Relaxed crystal structures

BiFeO4 (I41md), relaxed in r2SCAN+U:
{"group": "I4_1md", "cell": {"a": 6.758, "c": 6.381}, "sites": [["Bi", "4a", 0, 0, 0], ["Fe", "4a", 0, 0, 0.4835], ["O", "8b", 0, 0.3015, 0.5004], ["O", "8b", 0, 0.3111, 0.9858]]}
